Relaxed point defects in BeS (F-43m)

Each is one defect in a periodic cell, named by the atoms that it adds and removes. Nearby atoms may have rearranged, and its site needn't be the most stable one. Unless it was free, the lattice is the bulk crystal's, which may come from another functional.

Li in place of one Be atom (Be26LiS27, charge +1), relaxed in r2SCAN:
54
Lattice="-7.3036 0 7.3036 0 7.3036 7.3036 -7.3036 7.3036 0" pbc="T T T"
Be -4.856 2.449 2.446
Be -2.448 4.855 2.446
Be -2.395 0.139 2.526
Be -0.134 2.395 2.523
Be -7.17 4.906 2.525
Be -4.911 7.166 2.523
S -3.651 3.652 3.706
S -6.039 6.037 3.837
S -8.568 8.57 3.837
Be -4.838 4.837 4.963
Be -7.304 7.304 4.994
Be -9.769 9.771 4.963
S -6.133 3.618 6.114
S -8.546 6.062 6.124
S -3.617 6.133 6.115
S -10.99 8.475 6.115
S -6.062 8.545 6.124
S -8.474 10.99 6.114
Be -4.707 2.599 7.078
Be -2.598 4.704 7.078
Be -7.334 4.859 7.362
Be -9.75 7.273 7.362
Be -4.858 7.334 7.362
Be -7.274 9.748 7.362
S -8.549 3.617 8.53
S -10.991 6.057 8.531
S -6.089 6.09 8.514
S -8.518 8.517 8.514
S -3.616 8.551 8.531
S -10.956 10.955 8.493
S -6.058 10.991 8.531
S -13.843 8.063 8.76
S -8.071 13.844 8.767
Be -4.89 4.892 9.723
Be -7.304 7.304 9.744
Be -9.717 9.715 9.723
S -8.528 6.08 10.927
S -11.025 8.516 10.86
S -6.079 8.528 10.926
S -13.393 10.887 10.861
S -8.518 11.022 10.863
S -10.887 13.394 10.861
Be -7.261 4.848 12.088
Be -9.76 7.346 12.088
Be -4.848 7.263 12.089
Be -7.345 9.758 12.089
Be -12.176 9.735 12.154
Be -9.735 12.175 12.155
S -8.679 8.681 13.182
S -13.231 13.231 13.182
S -10.956 10.955 13.342
Li -7.319 7.289 14.074
Be -9.762 9.763 14.555
Be -12.149 12.148 14.555

Li in place of one Be atom (Be26LiS27, charge +3), relaxed in r2SCAN:
54
Lattice="-7.3036 0 7.3036 0 7.3036 7.3036 -7.3036 7.3036 0" pbc="T T T"
Be -2.496 2.493 0.312
Be -4.81 4.81 0.309
Be -4.967 7.194 2.445
Be -7.409 9.64 2.444
Be -7.198 4.96 2.451
Be -9.647 7.412 2.454
Be -4.882 2.424 2.625
Be -2.423 4.88 2.624
S -3.652 3.652 3.787
S -6.071 6.07 3.769
S -8.536 8.537 3.769
Be -4.951 9.653 4.747
Be -7.396 2.603 4.82
Be -9.656 4.953 4.751
Be -12.009 7.216 4.82
Be -2.604 7.394 4.812
Be -7.208 12.001 4.814
Be -4.882 4.881 4.957
Be -7.304 7.304 4.964
Be -9.725 9.727 4.957
S -6.157 3.654 6.137
S -8.542 6.067 6.116
S -3.651 6.157 6.133
S -10.955 8.453 6.137
S -6.065 8.54 6.114
S -8.447 10.955 6.133
Be -4.704 2.604 7.048
Be -2.582 4.718 7.052
Be -7.342 4.899 7.379
Be -9.71 7.267 7.379
Be -4.896 7.341 7.378
Be -7.264 9.71 7.378
S -13.858 8.047 8.516
S -10.949 10.962 8.452
S -8.071 13.846 8.531
S -8.554 3.7 8.629
S -10.907 6.053 8.629
S -6.111 6.113 8.55
S -8.495 8.497 8.55
S -3.701 8.553 8.632
S -6.053 10.906 8.629
Be -4.876 4.879 9.674
Be -9.729 9.731 9.673
Be -7.303 7.305 9.812
S -11.06 8.518 10.787
S -13.39 10.849 10.788
S -8.519 11.059 10.794
S -10.854 13.393 10.797
S -8.465 6.141 11.129
S -6.142 8.467 11.13
S -9.041 9.041 13.2
S -10.953 10.951 13.164
S -12.875 12.871 13.201
Li -7.328 7.281 13.49

Li in place of one Be atom (Be26LiS27, charge +2, atomic moments summing to 0.7 μB), relaxed in r2SCAN:
54
Lattice="-7.3036 0 7.3036 0 7.3036 7.3036 -7.3036 7.3036 0" pbc="T T T"
Be -2.489 2.487 0.09
Be -4.816 4.817 0.09
Be -2.376 0.125 2.496
Be -4.865 2.44 2.513
Be -0.122 2.372 2.49
Be -7.183 4.928 2.494
Be -2.439 4.864 2.513
Be -4.932 7.178 2.492
S -3.651 3.652 3.732
S -6.056 6.054 3.805
S -8.552 8.553 3.805
Be -9.707 4.902 4.829
Be -4.901 9.704 4.827
Be -4.856 4.855 4.953
Be -7.304 7.304 4.981
Be -9.751 9.753 4.953
S -6.14 3.634 6.121
S -8.543 6.067 6.124
S -3.632 6.138 6.121
S -10.975 8.47 6.122
S -6.065 8.541 6.124
S -8.467 10.974 6.119
Be -4.701 2.606 7.065
Be -2.597 4.703 7.067
Be -7.335 4.876 7.368
Be -9.733 7.273 7.369
Be -4.874 7.334 7.368
Be -7.272 9.731 7.368
S -6.096 6.096 8.53
S -8.511 8.511 8.53
S -10.954 10.957 8.482
S -8.552 3.651 8.565
S -10.957 6.056 8.566
S -3.651 8.551 8.566
S -6.056 10.956 8.566
S -13.846 8.059 8.651
S -8.07 13.846 8.66
Be -4.884 4.885 9.708
Be -9.723 9.723 9.708
Be -7.304 7.304 9.766
S -11.038 8.522 10.841
S -13.387 10.871 10.84
S -8.524 11.038 10.843
S -10.876 13.388 10.845
S -8.504 6.102 10.999
S -6.103 8.506 10.998
Be -9.816 7.351 12.1
Be -7.353 9.816 12.102
Be -14.556 12.092 12.099
Be -12.097 14.562 12.103
S -8.801 8.803 13.192
S -13.11 13.108 13.192
S -10.956 10.955 13.296
Li -7.319 7.288 13.843

Li in place of one Be atom (Be63LiS64, charge -1), relaxed in r2SCAN:
128
Lattice="-9.7381 0 9.7381 0 9.7381 9.7381 -9.7381 9.7381 0" pbc="T T T"
Li -9.737 9.734 0.002
S -3.651 3.653 3.649
S -6.088 6.09 3.649
S -8.522 8.523 3.649
S -10.956 10.957 3.65
Be -4.869 4.869 4.867
Be -7.31 7.31 4.863
Be -9.738 9.737 4.856
Be -12.166 12.166 4.864
S -6.087 3.653 6.085
S -8.522 6.086 6.083
S -3.651 6.09 6.086
S -10.955 8.523 6.085
S -6.084 8.524 6.083
S -13.392 10.956 6.083
S -8.521 10.956 6.085
S -10.954 13.394 6.083
Be -7.31 4.865 7.308
Be -9.739 7.3 7.3
Be -4.865 7.31 7.309
Be -12.175 9.735 7.3
Be -7.301 9.739 7.3
Be -14.611 12.166 7.308
Be -9.736 12.174 7.299
Be -12.166 14.611 7.309
S -8.52 3.653 8.52
S -10.955 6.088 8.52
S -6.084 6.086 8.521
S -13.39 8.523 8.52
S -8.521 8.522 8.52
S -3.651 8.523 8.521
S -15.826 10.958 8.519
S -10.955 10.957 8.52
S -6.086 10.956 8.52
S -13.392 13.394 8.521
S -8.522 13.391 8.52
S -10.955 15.828 8.521
Be -9.738 4.856 9.737
Be -12.175 7.3 9.735
Be -7.301 7.3 9.739
Be -14.619 9.738 9.736
Be -9.738 9.737 9.737
Be -4.857 9.737 9.738
Be -12.175 12.174 9.738
Be -7.301 12.174 9.735
Be -14.607 14.606 9.748
Be -9.738 14.618 9.737
Be -17.038 12.175 9.767
Be -12.176 17.037 9.767
S -10.955 3.653 10.955
S -13.392 6.087 10.953
S -8.521 6.088 10.954
S -15.826 8.523 10.954
S -10.955 8.522 10.954
S -6.086 8.522 10.954
S -18.176 11.041 11.038
S -13.39 10.957 10.954
S -8.521 10.957 10.954
S -3.651 10.957 10.955
S -15.809 13.406 10.958
S -10.955 13.392 10.954
S -6.085 13.394 10.953
S -13.405 15.81 10.958
S -8.522 15.828 10.954
S -11.039 18.178 11.039
Be -12.166 4.865 12.165
Be -14.611 7.31 12.164
Be -9.736 7.3 12.174
Be -12.175 9.739 12.174
Be -7.301 9.735 12.174
Be -17.039 9.767 12.174
Be -19.447 12.175 12.175
Be -14.609 12.174 12.175
Be -9.74 12.174 12.174
Be -4.865 12.165 12.165
Be -17.038 14.604 12.175
Be -12.176 14.607 12.176
Be -7.311 14.611 12.164
Be -14.605 17.037 12.175
Be -9.768 17.037 12.175
Be -12.177 19.446 12.176
S -10.954 6.087 13.391
S -13.392 8.524 13.391
S -8.521 8.523 13.389
S -15.809 10.96 13.405
S -10.955 10.957 13.389
S -6.085 10.956 13.39
S -18.256 13.407 13.404
S -13.391 13.391 13.39
S -8.523 13.394 13.39
S -15.824 15.824 13.39
S -10.959 15.81 13.405
S -13.406 18.257 13.405
Be -12.166 7.31 14.61
Be -14.606 9.748 14.606
Be -9.737 9.737 14.618
Be -17.038 12.174 14.604
Be -12.175 12.174 14.609
Be -7.31 12.166 14.61
Be -19.465 14.606 14.606
Be -14.607 14.605 14.607
Be -9.749 14.605 14.606
Be -17.038 17.037 14.608
Be -12.176 17.036 14.605
Be -14.607 19.465 14.606
S -10.955 8.523 15.825
S -13.404 10.96 15.809
S -8.521 10.957 15.825
S -15.824 13.391 15.823
S -10.958 13.406 15.809
S -18.256 15.811 15.809
S -13.39 15.825 15.824
S -15.81 18.257 15.809
Be -12.175 9.766 17.038
Be -14.605 12.174 17.038
Be -9.766 12.175 17.038
Be -17.038 14.607 17.037
Be -12.175 14.603 17.038
Be -19.447 17.037 17.037
Be -14.609 17.037 17.038
Be -17.037 19.446 17.037
S -11.037 11.04 18.177
S -18.176 18.179 18.175
S -13.405 13.406 18.255
S -15.809 15.81 18.255
Be -12.175 12.174 19.447
Be -17.038 17.038 19.446
Be -14.607 14.606 19.464

As in place of one S atom (AsBe27S26, charge +1, atomic moments summing to 1.2 μB), relaxed in r2SCAN:
54
Lattice="-7.3036 0 7.3036 0 7.3036 7.3036 -7.3036 7.3036 0" pbc="T T T"
Be -2.455 2.445 0.011
Be -2.455 0.021 2.445
Be -4.867 2.434 2.44
Be -7.283 4.843 2.446
Be -0.124 2.58 2.479
Be -2.432 4.871 2.452
Be -4.739 7.161 2.479
S -8.526 8.529 3.648
S -3.651 3.65 3.655
S -6.079 6.072 3.653
Be -2.43 2.453 4.873
Be -9.736 4.87 4.871
Be -4.853 4.871 4.874
Be -0.011 4.87 4.873
Be -7.293 7.312 4.872
Be -2.433 7.288 4.873
Be -4.874 9.733 4.872
S -6.099 3.663 6.082
S -8.514 6.094 6.067
S -3.648 6.088 6.089
S -10.949 8.508 6.086
S -6.083 8.523 6.075
S -8.519 10.957 6.089
Be -4.728 2.586 7.164
Be -0.136 7.155 7.164
Be -7.31 4.898 7.314
Be -2.432 4.871 7.286
Be -9.712 7.296 7.315
Be -4.872 7.313 7.309
Be -7.295 9.732 7.309
Be -4.858 12.147 7.313
S -8.559 3.697 8.499
S -10.912 6.044 8.499
S -6.086 6.096 8.515
S -8.513 8.519 8.515
S -3.654 8.526 8.515
S -6.081 10.949 8.515
S -10.948 10.963 8.547
S -8.523 13.385 8.546
As -13.388 8.522 8.639
Be -4.884 4.899 9.75
Be -7.3 7.307 9.744
Be -9.712 9.72 9.748
S -8.516 6.091 10.958
S -10.944 8.516 10.952
S -6.083 8.523 10.951
S -13.392 10.973 10.956
S -8.516 10.952 10.953
S -10.954 13.397 10.953
Be -4.873 7.311 12.161
Be -7.294 9.734 12.161
S -8.522 8.537 13.389
S -10.957 10.95 13.37
S -13.372 13.382 13.385

As in place of one S atom (AsBe27S26, charge +3, atomic moments summing to 1.2 μB), loosely relaxed in r2SCAN:
54
Lattice="-7.3036 0 7.3036 0 7.3036 7.3036 -7.3036 7.3036 0" pbc="T T T"
Be -2.624 5.062 2.672
Be -4.634 7.065 2.706
Be -7.534 9.968 2.959
S -3.624 3.614 3.629
S -6.117 6.104 3.633
S -8.558 8.464 3.744
Be -4.826 4.897 4.809
Be -2.462 7.257 4.81
Be -9.728 4.857 4.886
Be -9.747 9.745 4.94
Be -7.308 12.181 4.941
Be -7.286 7.287 4.959
Be -4.853 9.722 4.96
S -6.063 3.685 5.961
S -8.517 6.048 6.13
S -3.651 6.085 6.054
S -10.969 8.498 6.117
S -6.078 8.512 6.111
S -8.521 10.954 6.11
Be -4.675 2.671 7.087
Be -0.234 7.103 7.088
Be -7.187 4.902 7.245
Be -2.464 9.62 7.248
Be -2.446 4.878 7.274
Be -9.692 7.316 7.338
Be -4.861 7.295 7.31
Be -7.294 9.727 7.327
Be -4.881 12.124 7.339
As -13.854 8.983 8.25
S -8.157 3.285 8.384
S -10.948 6.079 8.529
S -6.068 6.073 8.517
S -8.511 8.52 8.525
S -3.637 8.501 8.517
S -6.085 10.943 8.525
S -10.96 10.975 8.541
S -8.542 13.39 8.541
Be -7.281 7.31 9.708
Be -9.709 9.736 9.72
Be -4.874 9.714 9.707
Be -7.301 12.141 9.72
Be -4.863 4.91 9.76
Be -2.475 7.294 9.76
S -8.482 6.06 10.935
S -6.068 8.503 10.926
S -10.975 8.551 10.937
S -8.531 10.964 10.931
S -13.337 10.994 11.05
S -10.952 13.384 10.982
Be -7.296 9.732 12.065
Be -4.876 7.308 12.16
S -8.55 8.497 13.267
S -10.916 10.95 13.435
S -13.367 13.4 13.42

As in place of one S atom (AsBe27S26, charge +2, atomic moments summing to 0.6 μB), relaxed in r2SCAN:
54
Lattice="-7.3036 0 7.3036 0 7.3036 7.3036 -7.3036 7.3036 0" pbc="T T T"
Be -2.46 2.457 0.035
Be -4.847 4.841 0.035
Be -4.86 2.441 2.447
Be -2.462 0.039 2.452
Be -0.141 2.613 2.517
Be -7.266 4.836 2.453
Be -2.425 4.875 2.459
Be -4.711 7.138 2.512
S -3.642 3.658 3.659
S -6.076 6.079 3.66
S -8.514 8.53 3.653
Be -2.419 2.465 4.865
Be -9.728 4.879 4.879
Be -4.843 4.879 4.866
Be -0.025 4.879 4.89
Be -7.283 7.319 4.886
Be -2.431 7.27 4.885
Be -4.869 9.743 4.916
S -6.104 3.679 6.07
S -8.507 6.101 6.07
S -3.651 6.089 6.105
S -10.932 8.503 6.074
S -6.081 8.526 6.093
S -8.517 10.957 6.105
Be -0.265 7.033 7.031
Be -4.717 2.596 7.073
Be -7.305 4.911 7.318
Be -2.444 4.859 7.265
Be -9.698 7.299 7.319
Be -4.873 7.322 7.328
Be -7.286 9.733 7.328
S -8.546 3.704 8.509
S -10.901 6.054 8.509
S -6.085 6.1 8.524
S -8.51 8.521 8.524
S -3.65 8.534 8.525
S -6.073 10.954 8.525
S -10.991 10.922 8.578
S -8.517 13.393 8.561
As -13.21 8.688 8.791
Be -7.294 7.314 9.748
Be -4.893 4.924 9.764
Be -9.689 9.713 9.761
S -8.51 6.097 10.969
S -10.934 8.537 10.981
S -6.079 8.528 10.95
S -13.374 10.988 10.989
S -8.513 10.96 10.957
S -10.948 13.401 10.958
Be -4.868 7.325 12.148
Be -7.282 9.74 12.147
S -8.513 8.555 13.406
S -10.946 10.963 13.386
S -13.356 13.397 13.406

As in place of one S atom (AsBe64S63, charge -1), relaxed in r2SCAN:
128
Lattice="-9.7381 0 9.7381 0 9.7381 9.7381 -9.7381 9.7381 0" pbc="T T T"
Be -4.865 2.431 2.432
Be -7.306 4.872 2.432
Be -9.74 7.315 2.436
Be -12.159 9.735 2.436
Be -7.29 9.724 2.449
Be -0.014 2.447 2.451
S -3.655 3.653 3.652
S -6.087 6.085 3.651
S -8.518 8.499 3.675
S -10.98 10.961 3.676
Be -7.306 2.431 4.873
Be -9.742 4.869 4.872
Be -4.872 4.866 4.866
Be -7.314 7.3 4.872
Be -9.74 9.735 4.856
Be -12.176 12.161 4.873
S -6.087 3.653 6.083
S -8.524 6.087 6.087
S -3.652 6.088 6.085
S -10.958 8.519 6.088
S -6.087 8.522 6.089
S -13.391 10.954 6.087
S -8.522 10.957 6.082
S -10.956 13.391 6.089
Be -9.738 2.434 7.319
Be -12.172 4.867 7.304
Be -7.313 4.872 7.3
Be -9.742 7.299 7.302
Be -4.871 7.305 7.306
Be -17.04 9.736 7.318
Be -12.175 9.732 7.302
Be -7.306 9.739 7.299
Be -14.603 12.162 7.3
Be -9.736 12.169 7.299
Be -12.17 14.605 7.306
S -8.516 3.676 8.498
S -10.957 6.088 8.519
S -6.087 6.092 8.521
S -13.389 8.519 8.519
S -8.522 8.521 8.52
S -3.656 8.523 8.521
S -15.801 10.961 8.498
S -10.956 10.955 8.52
S -6.086 10.958 8.52
S -13.386 13.391 8.52
S -8.52 13.392 8.52
S -10.955 15.823 8.521
Be -12.158 2.434 9.738
Be -7.287 2.448 9.724
Be -14.604 4.87 9.734
Be -9.738 4.853 9.738
Be -17.04 7.316 9.737
Be -12.174 7.299 9.734
Be -7.306 7.298 9.741
Be -14.62 9.736 9.737
Be -9.739 9.735 9.737
Be -4.865 9.74 9.741
Be -0.015 9.721 9.725
Be -12.177 12.169 9.74
Be -7.302 12.173 9.737
Be -14.602 14.611 9.747
Be -9.735 14.61 9.741
Be -12.176 17.037 9.748
S -10.978 3.676 10.96
S -13.39 6.088 10.953
S -8.521 6.084 10.956
S -15.802 8.5 10.959
S -10.956 8.521 10.954
S -6.086 8.522 10.957
As -18.259 10.958 10.954
S -13.394 10.957 10.955
S -8.521 10.957 10.955
S -3.648 10.957 10.956
S -15.8 13.416 10.951
S -10.956 13.392 10.956
S -6.086 13.392 10.954
S -13.39 15.826 10.959
S -8.521 15.83 10.955
S -10.98 18.236 10.952
Be -12.176 4.871 12.162
Be -14.604 7.3 12.162
Be -9.736 7.298 12.17
Be -12.177 9.739 12.17
Be -7.302 9.736 12.174
Be -14.621 12.172 12.173
Be -9.739 12.173 12.174
Be -17.041 14.591 12.174
Be -12.175 14.607 12.177
Be -14.605 17.038 12.177
S -10.956 6.091 13.39
S -13.387 8.522 13.389
S -8.52 8.521 13.39
S -15.801 10.953 13.413
S -10.956 10.958 13.39
S -6.086 10.955 13.391
S -18.264 13.415 13.414
S -13.389 13.392 13.392
S -8.522 13.392 13.391
S -15.823 15.826 13.392
S -10.958 15.823 13.392
S -13.391 18.258 13.392
Be -12.17 7.306 14.605
Be -14.604 9.748 14.61
Be -9.735 9.74 14.611
Be -17.041 12.172 14.593
Be -12.174 12.175 14.61
Be -19.466 14.61 14.611
Be -14.607 14.606 14.608
Be -17.037 17.038 14.609
Be -12.173 17.039 14.608
Be -14.605 19.47 14.609
S -10.955 8.523 15.821
S -13.39 10.96 15.825
S -8.521 10.957 15.828
S -15.823 13.393 15.826
S -10.957 13.392 15.824
S -18.256 15.826 15.825
S -13.39 15.825 15.825
S -15.822 18.258 15.823
Be -12.176 9.747 17.039
Be -14.605 12.175 17.04
Be -17.037 14.608 17.039
Be -19.466 17.037 17.039
Be -14.606 17.039 17.041
S -10.978 10.953 18.237
S -18.263 18.237 18.236
S -13.391 13.392 18.257
S -15.822 15.824 18.257

As in place of one S atom (AsBe64S63, atomic moments summing to 0.6 μB), relaxed in r2SCAN:
128
Lattice="-9.7381 0 9.7381 0 9.7381 9.7381 -9.7381 9.7381 0" pbc="T T T"
Be -2.424 0.007 2.427
Be -4.865 2.436 2.434
Be -7.3 4.87 2.434
Be -2.447 4.881 2.437
Be -9.73 7.309 2.429
Be -4.857 7.288 2.438
Be -7.223 9.691 2.482
S -3.656 3.654 3.659
S -6.085 6.081 3.66
S -8.514 8.506 3.672
S -10.959 10.966 3.663
Be -2.438 2.438 4.878
Be -4.872 4.864 4.874
Be -12.168 7.307 4.863
Be -7.301 7.293 4.882
Be -2.437 7.3 4.873
Be -9.73 9.742 4.871
Be -4.859 9.736 4.885
Be -7.301 12.172 4.876
Be -9.738 14.619 4.886
S -6.094 3.646 6.091
S -8.527 6.084 6.091
S -3.657 6.083 6.095
S -10.953 8.526 6.085
S -6.085 8.518 6.098
S -13.393 10.952 6.09
S -8.518 10.959 6.093
S -10.959 13.392 6.098
Be -4.868 2.432 7.299
Be -7.308 4.873 7.297
Be -9.74 7.306 7.305
Be -4.872 7.299 7.309
Be 0 7.289 7.289
Be -12.17 9.735 7.307
Be -7.301 9.737 7.31
Be -2.446 9.737 7.29
Be -9.738 12.173 7.31
Be -12.177 14.603 7.309
Be -7.299 14.607 7.306
S -8.541 3.655 8.516
S -10.957 6.092 8.518
S -6.093 6.081 8.528
S -13.389 8.522 8.519
S -8.522 8.523 8.526
S -3.655 8.519 8.522
S -15.832 10.938 8.523
S -10.956 10.956 8.526
S -6.083 10.96 8.525
S -13.399 13.385 8.529
S -8.518 13.394 8.525
S -10.96 15.821 8.521
Be -7.211 2.542 9.63
Be -12.169 2.437 9.736
Be -14.604 4.869 9.736
Be -4.865 4.874 9.737
Be -17.037 7.302 9.737
Be -12.174 7.302 9.739
Be -7.307 7.304 9.743
Be -2.439 7.297 9.731
Be -9.739 9.736 9.742
Be -4.865 9.739 9.739
Be -12.174 12.167 9.744
Be -7.3 12.174 9.74
Be -9.737 14.608 9.739
Be -9.754 4.88 9.75
Be -14.601 9.72 9.754
S -10.96 18.253 10.948
S -10.984 3.687 10.958
S -13.389 6.088 10.955
S -8.526 6.09 10.959
S -15.793 8.49 10.961
S -10.958 8.521 10.958
S -6.085 8.524 10.955
As -18.321 10.885 11.033
S -13.391 10.951 10.96
S -8.521 10.958 10.956
S -3.647 10.961 10.953
S -15.829 13.389 10.972
S -10.956 13.391 10.955
S -6.083 13.393 10.956
S -13.393 15.824 10.957
S -8.517 15.828 10.954
Be -9.767 2.532 12.211
Be -7.317 4.877 12.184
Be -9.745 7.302 12.178
Be -4.866 7.306 12.17
Be -12.175 9.73 12.179
Be -7.304 9.737 12.17
Be -14.604 12.155 12.185
Be -9.739 12.171 12.171
Be -12.171 14.607 12.171
S -10.959 6.091 13.397
S -13.388 8.518 13.398
S -8.521 8.521 13.387
S -15.797 10.953 13.422
S -10.958 10.956 13.387
S -6.085 10.957 13.385
S -18.258 13.424 13.423
S -13.39 13.393 13.387
S -8.521 13.392 13.386
S -15.821 15.829 13.387
S -10.953 15.829 13.384
S -13.383 18.265 13.383
Be -7.303 7.302 14.603
Be -9.744 9.731 14.602
Be -4.867 9.736 14.599
Be -12.174 12.171 14.603
Be -7.307 12.168 14.6
Be -14.606 14.607 14.606
Be -9.739 14.606 14.6
S -10.959 8.518 15.82
S -13.39 10.96 15.825
S -8.525 10.953 15.815
S -15.82 13.395 15.827
S -10.957 13.395 15.816
S -18.254 15.826 15.824
S -13.387 15.829 15.818
S -15.82 18.26 15.816
Be -7.316 9.722 17.025
Be -14.604 12.175 17.044
Be -9.753 12.159 17.025
Be -12.173 14.608 17.037
Be -14.605 17.039 17.038
S -10.983 10.956 18.224
S -18.258 18.228 18.221
S -13.388 13.395 18.257
S -15.819 15.826 18.256
Be -9.763 9.705 19.374

Tl in place of one Be atom (Be26S27Tl, charge +1), loosely relaxed in r2SCAN:
54
Lattice="-7.3036 0 7.3036 0 7.3036 7.3036 -7.3036 7.3036 0" pbc="T T T"
Be -2.495 2.5 0.046
Be -4.807 4.805 0.046
Be -2.472 0.03 2.487
Be -4.865 2.435 2.458
Be -0.032 2.477 2.487
Be -7.27 4.829 2.486
Be -2.437 4.871 2.458
Be -4.831 7.276 2.487
S -3.651 3.653 3.663
S -6.083 6.086 3.66
S -8.523 8.524 3.66
Be -7.289 2.504 4.819
Be -12.107 7.315 4.818
Be -2.499 7.295 4.817
Be -7.317 12.105 4.818
Be -9.725 4.884 4.872
Be -4.864 4.869 4.884
Be -7.303 7.305 4.885
Be -9.742 9.741 4.884
Be -4.881 9.725 4.872
S -6.092 3.654 6.09
S -8.522 6.088 6.085
S -3.645 6.095 6.091
S -10.96 8.515 6.091
S -6.084 8.521 6.085
S -8.514 10.956 6.09
Be -4.827 2.482 7.296
Be -2.476 4.824 7.297
Be -7.307 4.88 7.312
Be -9.732 7.301 7.313
Be -4.874 7.308 7.312
Be -7.299 9.729 7.312
S -8.526 3.661 8.525
S -10.952 6.084 8.525
S -6.089 6.092 8.516
S -8.517 8.517 8.516
S -3.654 8.526 8.524
S -6.08 10.948 8.525
S -10.955 10.956 8.513
S -13.237 8.683 8.697
S -8.672 13.23 8.696
Be -4.874 4.877 9.724
Be -7.303 7.304 9.74
Be -9.732 9.733 9.724
S -10.963 8.528 10.936
S -13.381 10.948 10.936
S -8.528 10.965 10.937
S -10.946 13.385 10.937
S -8.515 6.093 10.965
S -6.091 8.516 10.964
S -8.74 8.75 13.2
S -13.17 13.162 13.2
S -10.955 10.957 13.366
Tl -7.303 7.305 14.514

Tl in place of one Be atom (Be26S27Tl, charge -1), loosely relaxed in r2SCAN:
54
Lattice="-7.3036 0 7.3036 0 7.3036 7.3036 -7.3036 7.3036 0" pbc="T T T"
Tl -0.437 0.464 0.364
Be -7.275 4.816 2.465
S -3.616 3.63 3.627
S -6.06 6.08 3.626
S -8.479 8.492 3.616
Be -7.266 2.483 4.804
Be -9.692 9.706 4.85
Be -9.731 4.88 4.887
Be -4.843 4.856 4.858
Be -12.195 7.29 4.922
Be -7.277 7.293 4.861
S -6.045 3.637 6.082
S -8.493 6.089 6.087
S -3.624 6.059 6.077
S -10.917 8.516 6.073
S -6.07 8.509 6.085
S -8.5 10.929 6.071
Be -12.204 4.917 7.296
Be -7.271 4.861 7.3
Be -9.715 7.306 7.316
Be -4.845 7.286 7.299
Be -7.288 9.73 7.314
Be -12.061 9.78 7.309
Be -9.76 12.077 7.304
S -8.482 3.64 8.493
S -10.927 6.08 8.515
S -6.063 6.079 8.519
S -8.505 8.523 8.536
S -3.622 8.495 8.493
S -10.926 10.947 8.533
S -6.062 10.941 8.514
S -12.973 8.802 8.781
S -8.773 12.994 8.766
Be -9.699 4.853 9.714
Be -7.284 7.299 9.748
Be -4.836 9.713 9.714
Be -12.099 7.295 9.772
Be -9.72 9.743 9.787
Be -14.523 9.771 9.767
Be -12.152 12.167 9.767
Be -9.757 14.532 9.77
S -8.504 6.072 10.94
S -6.057 8.519 10.941
S -10.972 8.491 10.965
S -13.388 11.008 11.009
S -8.47 10.998 10.97
S -10.991 13.401 11.009
Be -9.77 7.28 12.104
Be -12.166 9.75 12.187
Be -14.579 12.21 12.225
S -8.836 8.849 12.914
S -11.003 11.019 13.399
S -13.394 13.407 13.407
Be -9.75 9.768 14.541

Tl in place of one Be atom (Be26S27Tl, atomic moments summing to 0.7 μB), loosely relaxed in r2SCAN:
54
Lattice="-7.3036 0 7.3036 0 7.3036 7.3036 -7.3036 7.3036 0" pbc="T T T"
Be -2.471 2.49 0.03
Be -4.817 4.833 0.031
Be -4.861 2.44 2.454
Be -7.289 4.848 2.484
Be -2.425 4.88 2.453
Be -9.759 7.312 2.486
Be -4.832 7.311 2.485
Be -7.301 9.776 2.484
S -3.643 3.66 3.663
S -6.077 6.096 3.66
S -8.512 8.527 3.66
Be -7.298 2.5 4.833
Be -12.108 7.304 4.833
Be -7.292 12.125 4.834
Be -9.725 4.881 4.886
Be -4.86 4.879 4.89
Be -7.295 7.312 4.886
Be -9.729 9.744 4.89
Be -4.866 9.744 4.886
S -6.079 3.657 6.099
S -8.512 6.096 6.097
S -3.637 6.097 6.098
S -10.953 8.527 6.098
S -6.078 8.528 6.097
S -8.511 10.967 6.098
Be -7.295 4.878 7.321
Be -9.73 7.312 7.321
Be -4.859 7.312 7.321
Be -7.294 9.746 7.321
Be -12.124 9.788 7.332
Be -9.77 12.139 7.332
S -8.512 3.659 8.53
S -10.95 6.097 8.531
S -6.078 6.096 8.529
S -8.511 8.528 8.529
S -3.639 8.527 8.531
S -10.947 10.964 8.53
S -6.078 10.965 8.531
S -13.175 8.741 8.746
S -8.72 13.184 8.748
Be -7.295 7.312 9.755
Be -9.729 9.747 9.751
Be -12.166 12.181 9.751
S -10.961 8.529 10.949
S -13.386 10.951 10.95
S -8.508 10.977 10.95
S -8.511 6.098 10.969
S -6.079 8.526 10.97
S -10.935 13.399 10.951
Be -9.787 7.32 12.134
S -8.796 8.817 13.125
S -13.105 13.116 13.132
S -10.949 10.965 13.405
Tl -7.301 7.316 14.504
